Relaxed surfaces of Ti2InN (R-3m)

Miller indices refer to the conventional cell with roughly a = 3.1 Å, c = 21.2 Å. A slab's termination, or an adsorbate's site, needn't be the most stable one. Unless it was free, the lattice is the bulk crystal's, which may come from another functional.

A (10-14) slab (7 In, 7 N and 14 Ti atoms), relaxed in r2SCAN:
28
Lattice="3.0662 0 0 0 7.8831 0 0 0 29.5119" pbc="T T F"
In 1.533 2.739 7.302
Ti 0 5.383 7.508
N 1.533 6.719 7.597
Ti 0 0.193 7.953
Ti 1.533 6.479 9.749
In 0 3.856 9.918
N 0 0.007 10.02
Ti 1.533 1.386 10.321
Ti 0 7.674 12.093
N 1.533 1.192 12.381
In 1.533 5.108 12.353
Ti 0 2.588 12.68
Ti 1.533 0.989 14.459
N 0 2.385 14.756
In 0 6.327 14.756
Ti 1.533 3.781 15.053
Ti 0 2.182 16.832
N 1.533 3.578 17.131
In 1.533 7.546 17.159
Ti 0 4.979 17.418
Ti 1.533 3.385 19.191
N 0 4.763 19.492
In 0 0.914 19.594
Ti 1.533 6.174 19.763
Ti 0 4.577 21.559
N 1.533 5.935 21.915
Ti 0 7.27 22.004
In 1.533 2.032 22.21

A (0001) slab (2 In, 2 N and 4 Ti atoms), relaxed in r2SCAN with the first 3 atoms held:
8
Lattice="3.0662 0 0 -1.5331 2.6554 0 0 0 26.3834" pbc="T T F"
In 0 0 11.99
Ti 0 1.77 14.393
N 1.533 0.885 15.512
Ti 0 0 7.376
N 0 1.77 8.48
Ti 1.533 0.885 9.578
Ti 0 0 16.64
In 0 1.77 19.078

A (10-17) slab (14 In, 14 N and 28 Ti atoms), relaxed in r2SCAN:
56
Lattice="3.0662 0 0 0 18.7613 0 0 0 28.8045" pbc="T T F"
N 1.533 9.928 7.39
Ti 0 11.312 7.556
Ti 0 8.623 7.653
In 0 14.973 7.878
In 1.533 6.029 8.137
N 1.533 2.353 9.382
Ti 0 3.752 9.4
Ti 1.533 13.073 9.39
N 0 11.649 9.544
Ti 0 1.042 9.615
Ti 1.533 10.223 9.558
In 1.533 17.203 9.981
In 0 7.765 10.389
Ti 0 14.925 11.262
Ti 1.533 5.508 11.419
N 1.533 13.486 11.395
Ti 1.533 2.691 11.519
N 0 4.107 11.456
Ti 0 12.062 11.527
In 0 0.222 12.333
In 1.533 9.626 12.421
N 0 15.255 13.334
Ti 1.533 16.668 13.264
Ti 0 7.277 13.402
Ti 1.533 13.845 13.443
Ti 0 4.45 13.517
N 1.533 5.863 13.47
In 1.533 2.06 14.402
In 0 11.44 14.402
N 1.533 17.017 15.335
Ti 0 18.43 15.288
Ti 1.533 9.036 15.362
Ti 0 15.604 15.403
Ti 1.533 6.213 15.54
N 0 7.625 15.47
In 1.533 13.254 16.383
In 0 3.897 16.472
N 0 0.012 17.349
Ti 1.533 1.428 17.285
Ti 0 10.819 17.277
N 1.533 9.395 17.41
Ti 1.533 17.372 17.385
Ti 0 7.955 17.543
In 0 15.116 18.415
In 1.533 5.677 18.824
Ti 0 3.077 19.19
Ti 1.533 12.657 19.246
N 0 11.232 19.26
Ti 0 0.367 19.404
N 1.533 1.766 19.422
Ti 1.533 9.808 19.415
In 1.533 16.851 20.668
In 0 7.907 20.926
Ti 0 11.569 21.248
Ti 0 14.258 21.152
N 1.533 12.952 21.415
